Relaxed structures: Pnma SrRuO3(101) on Pm-3m HoRh(100)

1 cell of SrRuO3(101) on 5 of HoRh(100), with [10-1] along [012]; the film is strained by −3.9% and −3.9% in the plane and +4.2% along its normal. The learned potential PET-MAD placed the film on the substrate, for up to three pairs of terminations. DFT then relaxed up to 6 Å on each side of the interface, with the rest of the substrate held and the rest of the film rigid, and the same atoms of each slab alone.

The interface (20 Ho, 36 O, 20 Rh, 12 Ru and 12 Sr atoms), relaxed in r2SCAN+rVV10:
100
Lattice="3.3742 6.7485 0 -6.7485 3.3742 0 0 0 38.4" pbc="T T F"
Rh -1.692 1.681 7.246
Rh -5.066 5.055 7.246
Rh -1.692 5.055 7.246
Rh 1.682 5.055 7.246
Rh -1.692 8.429 7.246
Ho -3.378 3.368 8.578
Ho -0.004 3.368 8.578
Ho -3.378 6.743 8.578
Ho -0.004 6.743 8.578
Ho 3.37 6.743 8.578
Rh -1.69 1.685 10.36
Rh -5.064 5.059 10.36
Rh -1.69 5.06 10.36
Rh 1.685 5.059 10.36
Rh -1.69 8.434 10.36
Ho 0 0 12.002
Ho -3.374 3.374 12.002
Ho 0 3.374 12.002
Ho -3.374 6.749 12.002
Ho 0 6.749 12.002
Rh -1.687 1.687 13.689
Rh -5.061 5.061 13.689
Rh -1.687 5.061 13.689
Rh 1.687 5.061 13.689
Rh -1.687 8.436 13.689
Ho -3.373 6.755 15.23
Ho -0.028 0.023 15.405
Ho -0.007 6.8 15.394
Ho 0.033 3.335 15.475
Ho -3.318 3.432 15.456
Rh -1.562 5.041 16.907
Rh 1.574 5.088 16.914
Rh -1.634 8.644 16.887
Rh -5.012 5.028 17.012
Rh -1.715 1.773 17.124
Ho -3.264 6.958 18.277
Ho 2.985 6.601 18.864
Ho -0.248 7.072 18.879
Ho 0.438 2.975 19.253
Ho -3.035 3.866 19.283
O -1.941 5.97 19.929
O -3.176 8.323 20.155
O 1.205 6.397 20.45
O 0.186 1.195 20.594
O -0.432 8.503 20.638
Ru -1.809 1.577 20.691
Ru -5.242 3.052 20.792
O -1.429 3.506 20.794
Ru -0.237 5.057 20.763
Ru -3.722 6.478 20.789
O -3.97 4.551 21.207
O 1.256 3.792 21.253
Sr 2.288 5.635 22.872
Sr 0.657 2.184 22.973
O -1.81 1.346 23.059
O -5.453 3.058 23.145
Sr -2.579 4.084 23.128
Sr -0.946 7.525 23.145
O -0.283 5.121 23.158
O -3.288 6.626 23.177
O -3.372 2.671 24.941
O -0.65 3.004 24.905
O 1.706 4.394 24.928
O -4.731 5.029 24.921
Ru -1.852 1.497 25.091
Ru -5.231 3.166 25.108
Ru -0.165 4.869 25.102
Ru -3.539 6.548 25.097
O -0.337 0.318 25.272
O -2.028 5.351 25.305
O 0.332 6.729 25.291
O -2.357 8.062 25.33
Sr 0.636 2.242 27.036
O -1.958 1.755 27.142
O -4.945 3.249 27.142
O -0.08 4.543 27.141
Sr 2.312 5.594 27.063
O -3.842 6.423 27.141
Sr -2.674 4.056 27.246
Sr -0.976 7.453 27.219
O -1.781 5.844 28.946
O 0.856 6.416 28.948
O -2.905 8.297 28.948
O -0.081 0.807 28.976
Ru -1.868 1.451 29.187
Ru -5.243 3.138 29.187
Ru -0.181 4.825 29.187
Ru -3.555 6.512 29.187
O -3.655 2.094 29.398
O -1.219 3.234 29.425
O 1.418 3.806 29.428
O -4.206 4.727 29.425
Sr 2.312 5.594 31.128
O -1.779 1.146 31.232
Sr 0.614 2.197 31.154
O -5.54 3.027 31.232
O -0.282 5.107 31.233
O -3.269 6.601 31.233
Sr -2.674 4.056 31.31
Sr -0.998 7.408 31.337

The strained slab of Pnma SrRuO3(101) alone (36 O, 12 Ru and 12 Sr atoms), relaxed in r2SCAN+rVV10:
60
Lattice="3.3742 6.7485 0 -6.7485 3.3742 0 0 0 24" pbc="T T F"
O 0.059 1.026 6.773
O -1.666 6.014 6.75
O 0.958 6.687 6.76
O -2.704 8.517 6.76
Ru -1.709 1.647 7.082
Ru -5.132 3.358 7.083
Ru -0.052 5.116 7.052
Ru -3.352 6.766 7.054
O -0.999 3.433 7.234
O 1.607 4.122 7.178
O -4.129 4.997 7.238
O -3.481 2.384 7.261
Sr 0.789 2.487 8.862
Sr 2.455 5.82 8.91
O -1.619 1.396 9.048
O -5.388 3.278 9.049
Sr -2.538 4.267 8.992
O -0.133 5.327 9.04
O -3.134 6.829 9.04
Sr -0.836 7.672 9.13
O -3.254 2.836 10.862
O -0.541 3.173 10.857
O 1.812 4.532 10.896
O -4.612 5.208 10.857
Ru -1.731 1.674 11.092
Ru -5.098 3.357 11.092
Ru -0.053 5.014 11.087
Ru -3.432 6.704 11.087
O -1.917 5.511 11.199
O -0.202 0.504 11.257
O 0.466 6.881 11.257
O -2.25 8.239 11.258
Sr 0.756 2.421 12.986
Sr 2.432 5.773 13.013
O -1.838 1.934 13.092
O -4.825 3.428 13.092
O 0.04 4.722 13.09
O -3.722 6.602 13.09
Sr -2.554 4.235 13.196
Sr -0.856 7.632 13.169
O 0.039 0.986 14.925
O -1.661 6.023 14.895
O 0.976 6.595 14.898
O -2.785 8.476 14.898
Ru -1.748 1.63 15.136
Ru -5.123 3.317 15.136
Ru -0.061 5.004 15.136
Ru -3.436 6.691 15.136
O -3.535 2.273 15.347
O -1.099 3.413 15.375
O 1.538 3.985 15.377
O -4.086 4.907 15.375
Sr 0.734 2.376 17.104
Sr 2.432 5.773 17.077
O -1.659 1.325 17.181
O -5.42 3.206 17.181
O -0.162 5.286 17.183
O -3.149 6.78 17.183
Sr -2.554 4.235 17.26
Sr -0.878 7.587 17.287
